Relaxed structures: P21/c HfO2(10-1) on P21/c La2SiO5(100)

3 cells of HfO2(10-1) on 2 of La2SiO5(100), with [101] along [001]; the film is strained by +4.6% and −3.3% in the plane and −0.1% along its normal. The learned potential PET-MAD placed the film on the substrate, for up to three pairs of terminations. DFT then relaxed up to 6 Å on each side of the interface, with the rest of the substrate held and the rest of the film rigid, and the same atoms of each slab alone.

The interface (60 Hf, 48 La, 240 O and 24 Si atoms), relaxed in r2SCAN+rVV10:
372
Lattice="7.0117 0 0 0 15.003 0 0 0 60.48" pbc="T T F"
O 6.694 1.685 7.72
O 3.188 2.057 7.71
O 5.381 4.184 7.67
La 3.077 4.416 7.688
La 6.583 6.833 7.687
O 1.875 7.061 7.667
O 6.694 9.187 7.72
O 3.188 9.559 7.71
O 5.381 11.686 7.67
La 3.077 11.918 7.688
La 6.583 14.335 7.687
O 1.875 14.562 7.667
Si 2.995 0.573 8.3
Si 6.502 3.172 8.304
O 0.812 4.177 8.337
O 4.316 7.069 8.336
Si 2.995 8.075 8.3
Si 6.502 10.673 8.304
O 0.812 11.678 8.337
O 4.316 14.571 8.336
O 2.751 0.82 9.942
O 6.256 2.931 9.947
O 3.131 4.634 9.94
O 6.638 6.611 9.939
O 2.751 8.322 9.942
O 6.256 10.433 9.947
O 3.131 12.136 9.94
O 6.638 14.112 9.939
La 0.793 4.695 10.823
La 4.298 6.557 10.821
La 0.793 12.196 10.823
La 4.298 14.059 10.821
La 0.518 1.007 11.066
La 4.025 2.742 11.07
La 0.518 8.509 11.066
La 4.025 10.243 11.07
O 5.261 0.927 11.951
O 1.755 2.817 11.953
O 5.526 4.762 12.02
O 2.02 6.491 12.02
O 5.261 8.428 11.951
O 1.755 10.319 11.953
O 5.526 12.263 12.02
O 2.02 13.992 12.02
O 0.614 0.531 13.532
O 4.12 3.22 13.532
O 0.614 8.032 13.532
O 4.12 10.722 13.532
Si 5.333 4.335 13.583
Si 1.827 6.917 13.583
Si 5.333 11.837 13.583
Si 1.827 14.418 13.583
O 3.093 0.281 14.161
O 6.598 3.47 14.161
O 3.093 7.782 14.161
O 6.598 10.972 14.161
La 5.428 1.155 14.379
La 1.922 2.596 14.379
La 5.428 8.656 14.379
La 1.922 10.098 14.379
O 1.589 5.646 14.539
O 5.095 5.607 14.539
O 1.589 13.147 14.539
O 5.095 13.108 14.539
O 0.286 1.856 16.169
O 3.792 1.895 16.169
O 0.286 9.357 16.169
O 3.792 9.396 16.169
La 6.964 4.905 16.329
La 3.458 6.347 16.329
La 6.964 12.407 16.329
La 3.458 13.848 16.329
O 2.288 4.032 16.546
O 5.793 7.221 16.546
O 2.288 11.533 16.546
O 5.793 14.722 16.546
Si 0.047 0.585 17.124
Si 3.553 3.166 17.124
Si 0.047 8.086 17.124
Si 3.553 10.668 17.124
O 4.766 4.281 17.175
O 1.26 6.971 17.175
O 4.766 11.783 17.175
O 1.26 14.472 17.175
O 6.862 0.994 18.701
O 3.356 2.757 18.701
O 6.862 8.495 18.701
O 3.356 10.259 18.701
O 0.116 4.699 18.757
O 3.622 6.553 18.757
O 0.116 12.201 18.757
O 3.622 14.055 18.757
La 4.862 4.686 19.649
La 1.357 6.566 19.649
La 4.862 12.187 19.649
La 1.357 14.068 19.649
La 4.567 0.935 19.852
La 1.062 2.816 19.852
La 4.567 8.437 19.852
La 1.062 10.317 19.852
O 2.303 0.948 20.745
O 5.808 2.802 20.745
O 2.303 8.45 20.745
O 5.808 10.304 20.745
O 2.568 4.744 20.801
O 6.074 6.508 20.801
O 2.568 12.246 20.801
O 6.074 14.009 20.801
O 4.664 0.531 22.326
O 1.158 3.22 22.326
O 4.664 8.032 22.326
O 1.158 10.722 22.326
Si 2.371 4.335 22.377
Si 5.877 6.917 22.377
Si 2.371 11.837 22.377
Si 5.877 14.418 22.377
O 0.131 0.281 22.955
O 3.637 3.47 22.955
O 0.131 7.782 22.955
O 3.637 10.972 22.955
La 2.466 1.155 23.173
La 5.972 2.596 23.173
La 2.466 8.656 23.173
La 5.972 10.098 23.173
O 2.132 5.607 23.332
O 5.638 5.646 23.332
O 2.132 13.108 23.332
O 5.638 13.147 23.332
O 0.83 1.895 24.963
O 4.335 1.856 24.963
O 0.83 9.396 24.963
O 4.335 9.357 24.963
La 4.002 4.905 25.123
La 0.496 6.347 25.123
La 4.002 12.407 25.123
La 0.496 13.848 25.123
O 6.337 4.032 25.34
O 2.831 7.221 25.34
O 6.337 11.533 25.34
O 2.831 14.722 25.34
Si 4.097 0.585 25.918
Si 0.591 3.166 25.918
Si 4.097 8.086 25.918
Si 0.591 10.668 25.918
O 1.804 4.281 25.969
O 5.31 6.971 25.969
O 1.804 11.783 25.969
O 5.31 14.472 25.969
O 3.932 1.027 27.506
O 0.383 2.764 27.507
O 3.886 8.398 27.51
O 0.392 10.249 27.469
O 0.554 6.525 27.583
O 4.161 12.366 27.561
O 0.725 14.238 27.63
O 4.21 4.752 27.662
La 1.833 4.66 28.361
La 5.077 10.378 28.42
La 1.88 12.275 28.414
La 5.473 14.201 28.422
La 5.372 6.589 28.57
La 1.571 8.429 28.609
La 5.151 2.892 28.901
La 1.665 1.001 29.057
O 2.786 10.29 29.19
O 6.391 8.553 29.356
O 6.657 12.199 29.432
O 6.379 1.076 29.728
O 2.843 2.943 29.66
O 6.974 4.455 29.929
O 2.451 5.95 30.247
O 3.916 14.903 30.265
O 4.139 7.755 30.683
O 2.483 12.764 30.696
O 5.1 10.879 30.864
Si 6.419 11.845 30.997
O 4.939 4.366 31.327
Si 2.775 7.13 31.314
O 1.589 8.264 31.287
Si 2.866 14.21 31.347
O 1.54 0.154 31.384
Si 6.527 4.546 31.522
La 2.82 10.432 31.573
La 6.079 8.8 31.697
La 2.711 3.915 31.79
O 0.423 10.895 31.864
O 6.444 13.151 31.904
La 5.84 0.403 32.007
O 0.05 5.958 32.178
O 0.301 3.288 32.357
O 3.776 2.084 32.655
O 3.789 14.053 32.718
O 2.763 6.52 32.874
O 4.103 9.038 33.04
O 2.511 11.689 33.391
Hf 0.508 12.305 33.781
Hf 0.593 7.05 33.902
O 6.559 8.734 34.096
O 5.538 11.398 34.063
O 5.796 1.379 34.269
O 5.644 3.854 34.29
O 5.572 6.459 34.319
Hf 3.941 12.719 34.306
O 6.192 13.816 34.308
Hf 3.94 7.663 34.352
Hf 4.115 2.542 34.501
Hf 0.366 2.786 34.475
O 2.273 3.624 34.51
O 1.931 13.521 34.829
O 2.034 8.226 34.896
O 0.764 5.762 35.345
O 0.768 10.955 35.28
O 0.967 1.102 35.36
Hf 5.846 10.137 35.645
Hf 5.872 0.028 35.854
Hf 5.677 5.193 35.858
O 3.707 1.192 35.998
O 3.676 6.165 36.038
O 3.643 11.191 35.962
O 4.332 8.709 36.122
O 4.222 13.756 36.157
Hf 2.106 9.773 36.267
Hf 2.163 14.755 36.337
O 4.162 3.765 36.361
Hf 2.225 4.749 36.398
O 0.257 3.658 36.468
O 0.196 9.009 36.85
O 0.248 14.059 36.941
O 5.928 11.494 37.216
O 5.903 1.483 37.319
O 5.963 6.437 37.38
Hf 3.959 2.241 37.844
Hf 3.988 7.296 37.82
Hf 3.978 12.225 37.772
O 1.875 1.215 38.019
O 1.833 6.17 37.954
O 1.85 11.178 37.972
O 2.431 8.649 38.114
O 2.314 3.644 38.153
O 2.45 13.642 38.157
Hf 0.29 2.561 38.318
Hf 0.317 7.644 38.303
Hf 0.294 12.578 38.306
O 5.357 3.349 38.871
O 5.357 8.35 38.871
O 5.357 13.351 38.871
O 4.092 0.854 39.238
O 4.092 5.855 39.238
O 4.092 10.856 39.238
Hf 2.136 0.11 39.782
Hf 2.136 5.111 39.782
Hf 2.136 10.112 39.782
O 0.026 1.161 39.953
O 0.026 6.162 39.953
O 0.026 11.163 39.953
O 0.586 3.709 40.122
O 0.586 8.71 40.122
O 0.586 13.711 40.122
Hf 5.489 4.758 40.294
Hf 5.489 9.759 40.294
Hf 5.489 14.761 40.294
O 3.532 4.017 40.84
O 3.532 9.018 40.84
O 3.532 14.019 40.84
O 2.267 1.52 41.206
O 2.267 6.521 41.206
O 2.267 11.522 41.206
Hf 0.314 2.256 41.755
Hf 0.314 7.257 41.755
Hf 0.314 12.258 41.755
O 5.221 1.209 41.929
O 5.221 6.21 41.929
O 5.221 11.211 41.929
O 5.771 3.66 42.093
O 5.771 8.661 42.093
O 5.771 13.662 42.093
Hf 3.663 2.612 42.266
Hf 3.663 7.613 42.266
Hf 3.663 12.614 42.266
O 1.71 3.349 42.816
O 1.71 8.35 42.816
O 1.71 13.351 42.816
O 0.446 0.854 43.184
O 0.446 5.855 43.184
O 0.446 10.856 43.184
Hf 5.502 0.11 43.728
Hf 5.502 5.111 43.728
Hf 5.502 10.112 43.728
O 3.392 1.161 43.898
O 3.392 6.162 43.898
O 3.392 11.163 43.898
O 3.952 3.709 44.068
O 3.952 8.71 44.068
O 3.952 13.711 44.068
Hf 1.843 4.758 44.24
Hf 1.843 9.759 44.24
Hf 1.843 14.761 44.24
O 6.898 4.017 44.786
O 6.898 9.018 44.786
O 6.898 14.019 44.786
O 5.632 1.52 45.151
O 5.632 6.521 45.151
O 5.632 11.522 45.151
Hf 3.679 2.256 45.701
Hf 3.679 7.257 45.701
Hf 3.679 12.258 45.701
O 1.575 1.209 45.875
O 1.575 6.21 45.875
O 1.575 11.211 45.875
O 2.125 3.66 46.039
O 2.125 8.661 46.039
O 2.125 13.662 46.039
Hf 0.017 2.612 46.212
Hf 0.017 7.613 46.212
Hf 0.017 12.614 46.212
O 5.076 3.349 46.762
O 5.076 8.35 46.762
O 5.076 13.351 46.762
O 3.812 0.854 47.13
O 3.812 5.855 47.13
O 3.812 10.856 47.13
Hf 1.879 0.089 47.706
Hf 1.879 5.09 47.706
Hf 1.879 10.091 47.706
O 6.727 1.161 47.839
O 6.727 6.162 47.839
O 6.727 11.164 47.839
O 0.285 3.717 48
O 0.285 8.718 48
O 0.285 13.719 48
Hf 5.166 4.756 48.192
Hf 5.166 9.757 48.192
Hf 5.166 14.758 48.192
O 3.273 3.963 48.736
O 3.273 8.963 48.736
O 3.273 13.964 48.736
O 1.918 1.456 49.189
O 1.918 6.457 49.189
O 1.918 11.458 49.189
Hf 6.989 2.267 49.595
Hf 6.989 7.268 49.595
Hf 6.989 12.269 49.595
O 4.945 1.247 49.837
O 4.945 6.248 49.837
O 4.945 11.249 49.837
O 5.524 3.738 50.071
O 5.524 8.739 50.071
O 5.524 13.74 50.071
Hf 3.343 2.559 50.306
Hf 3.343 7.56 50.306
Hf 3.343 12.561 50.306
O 1.365 3.5 50.586
O 1.365 8.501 50.586
O 1.365 13.502 50.586
O 0.106 1.121 51.212
O 0.106 6.122 51.212
O 0.106 11.123 51.212
Hf 5.147 0.004 51.634
Hf 5.147 5.005 51.634
Hf 5.147 10.006 51.634
O 3.113 1.118 51.806
O 3.113 6.119 51.806
O 3.113 11.12 51.806
O 3.626 3.72 51.951
Hf 1.443 4.841 51.955
O 3.626 8.72 51.951
Hf 1.443 9.842 51.955
O 3.626 13.722 51.951
Hf 1.443 14.843 51.955
O 6.661 4.372 52.828
O 6.661 9.373 52.828
O 6.661 14.374 52.828

The strained slab of P21/c HfO2(10-1) alone (60 Hf and 120 O atoms), relaxed in r2SCAN+rVV10:
180
Lattice="7.0117 0 0 0 15.003 0 0 0 33.6" pbc="T T F"
O 2.502 1.896 6.983
O 2.502 6.897 6.982
O 2.502 11.898 6.982
Hf 0.697 2.366 7.837
Hf 0.697 7.367 7.837
Hf 0.697 12.368 7.837
O 5.573 1.295 7.861
O 5.573 6.296 7.861
O 5.573 11.297 7.861
O 6.086 3.689 7.991
O 6.086 8.69 7.991
O 6.086 13.691 7.991
Hf 4.005 2.539 8.17
Hf 4.004 7.54 8.17
Hf 4.005 12.541 8.17
O 2.04 3.635 8.609
O 2.04 8.635 8.609
O 2.04 13.636 8.609
O 0.805 1.043 9.225
O 0.805 6.044 9.225
O 0.805 11.045 9.224
Hf 5.84 0.097 9.492
Hf 5.84 5.098 9.492
Hf 5.84 10.099 9.492
O 3.651 1.268 9.727
O 3.651 6.269 9.727
O 3.651 11.27 9.727
O 4.23 3.787 9.956
O 4.23 8.788 9.956
O 4.23 13.789 9.956
Hf 2.183 4.804 10.206
Hf 2.183 9.805 10.206
Hf 2.183 14.806 10.206
O 0.237 3.998 10.62
O 0.237 8.998 10.62
O 0.237 14 10.62
O 5.901 1.501 11.063
O 5.901 6.502 11.063
O 5.901 11.503 11.063
Hf 4.01 2.293 11.608
Hf 4.01 7.294 11.608
Hf 4.01 12.295 11.608
O 1.873 1.255 11.797
O 1.873 6.256 11.797
O 1.873 11.257 11.797
O 2.45 3.697 11.959
O 2.45 8.698 11.959
O 2.45 13.699 11.959
Hf 0.28 2.624 12.092
Hf 0.28 7.625 12.092
Hf 0.28 12.626 12.092
O 5.358 3.387 12.67
O 5.358 8.388 12.67
O 5.358 13.389 12.67
O 4.093 0.891 13.038
O 4.093 5.892 13.038
O 4.093 10.893 13.038
Hf 2.138 0.147 13.582
Hf 2.138 5.148 13.582
Hf 2.138 10.149 13.582
O 0.027 1.198 13.752
O 0.027 6.199 13.752
O 0.027 11.2 13.752
O 0.588 3.746 13.922
O 0.588 8.747 13.922
O 0.588 13.748 13.922
Hf 5.49 4.796 14.094
Hf 5.49 9.797 14.094
Hf 5.49 14.798 14.094
O 3.533 4.055 14.64
O 3.533 9.056 14.64
O 3.533 14.057 14.64
O 2.268 1.557 15.005
O 2.268 6.558 15.005
O 2.268 11.559 15.005
Hf 0.315 2.293 15.555
Hf 0.315 7.294 15.555
Hf 0.315 12.296 15.555
O 5.222 1.247 15.729
O 5.222 6.248 15.729
O 5.222 11.249 15.729
O 5.772 3.697 15.893
O 5.772 8.698 15.893
O 5.772 13.699 15.893
Hf 3.664 2.649 16.066
Hf 3.664 7.65 16.066
Hf 3.664 12.651 16.066
O 1.712 3.387 16.616
O 1.712 8.388 16.616
O 1.712 13.389 16.616
O 0.447 0.891 16.983
O 0.447 5.892 16.983
O 0.447 10.893 16.983
Hf 5.503 0.147 17.528
Hf 5.503 5.148 17.528
Hf 5.503 10.149 17.528
O 3.393 1.198 17.698
O 3.393 6.199 17.698
O 3.393 11.2 17.698
O 3.953 3.746 17.868
O 3.953 8.747 17.868
O 3.953 13.748 17.868
Hf 1.844 4.796 18.04
Hf 1.844 9.797 18.04
Hf 1.844 14.798 18.04
O 6.899 4.055 18.586
O 6.899 9.056 18.586
O 6.899 14.057 18.586
O 5.633 1.557 18.951
O 5.633 6.558 18.951
O 5.633 11.559 18.951
Hf 3.68 2.293 19.501
Hf 3.68 7.294 19.501
Hf 3.68 12.296 19.501
O 1.576 1.247 19.675
O 1.576 6.248 19.675
O 1.576 11.249 19.675
O 2.126 3.697 19.839
O 2.126 8.698 19.839
O 2.126 13.699 19.839
Hf 0.018 2.649 20.011
Hf 0.018 7.65 20.011
Hf 0.018 12.651 20.011
O 5.077 3.387 20.562
O 5.077 8.388 20.562
O 5.077 13.389 20.562
O 3.813 0.891 20.929
O 3.813 5.892 20.929
O 3.813 10.893 20.929
Hf 1.881 0.126 21.505
Hf 1.881 5.127 21.505
Hf 1.881 10.128 21.505
O 6.728 1.199 21.639
O 6.728 6.2 21.639
O 6.728 11.201 21.639
O 0.287 3.754 21.8
O 0.287 8.755 21.8
O 0.287 13.756 21.8
Hf 5.167 4.793 21.992
Hf 5.167 9.794 21.992
Hf 5.167 14.795 21.992
O 3.274 4 22.535
O 3.274 9.001 22.535
O 3.274 14.002 22.535
O 1.919 1.493 22.989
O 1.919 6.494 22.989
O 1.919 11.495 22.989
Hf 6.99 2.305 23.394
Hf 6.99 7.306 23.394
Hf 6.99 12.307 23.394
O 4.947 1.284 23.637
O 4.947 6.285 23.637
O 4.947 11.287 23.637
O 5.525 3.775 23.871
O 5.525 8.776 23.871
O 5.525 13.777 23.871
Hf 3.344 2.596 24.105
Hf 3.344 7.598 24.105
Hf 3.344 12.598 24.105
O 1.366 3.537 24.385
O 1.366 8.538 24.385
O 1.366 13.539 24.385
O 0.108 1.158 25.012
O 0.108 6.159 25.012
O 0.108 11.16 25.012
Hf 5.148 0.042 25.433
Hf 5.148 5.043 25.433
Hf 5.148 10.044 25.433
O 3.114 1.155 25.605
O 3.114 6.156 25.605
O 3.114 11.157 25.605
O 3.627 3.757 25.75
Hf 1.444 4.878 25.755
O 3.627 8.758 25.75
Hf 1.444 9.88 25.755
O 3.627 13.759 25.75
Hf 1.444 14.881 25.755
O 6.662 4.41 26.628
O 6.662 9.411 26.628
O 6.662 14.412 26.628
